Relaxed structures from a DFT study of gaseous PMe2; name: dimethylphosphorus

They can include metastable forms and fragments. An ion may have rearranged or come apart. Learned potentials proposed many of the starting structures.

The neutral form of PMe2 (2 C, 6 H and 1 P atoms, doublet), relaxed in ωB97X-D3(BJ):
9
pbc="F F F"
P 0.126 1.028 0.68
C 0.674 0.643 -1.034
H -0.182 0.392 -1.669
H 1.187 1.503 -1.466
H 1.358 -0.212 -1.04
C -0.667 -0.586 1.072
H -1.073 -0.568 2.084
H 0.059 -1.402 1.001
H -1.482 -0.798 0.373

The cation of PMe2 (2 C, 6 H and 1 P atoms, charge +1, singlet), relaxed in ωB97X-D3(BJ):
9
pbc="F F F"
P 0.291 0.841 0.674
C 0.71 0.605 -1.03
H 0.045 -0.043 -1.603
H 0.942 1.545 -1.534
H 1.68 0.068 -0.92
C -0.701 -0.577 1.052
H -0.695 -0.816 2.117
H -0.555 -1.448 0.411
H -1.717 -0.174 0.834

The anion of PMe2 (2 C, 6 H and 1 P atoms, charge -1, singlet), relaxed in ωB97X-D3(BJ):
9
pbc="F F F"
P 0.149 1.071 0.721
C 0.679 0.639 -1.031
H -0.174 0.409 -1.687
H 1.207 1.494 -1.468
H 1.362 -0.223 -1.067
C -0.671 -0.585 1.067
H -1.079 -0.578 2.085
H 0.032 -1.429 1
H -1.505 -0.797 0.38
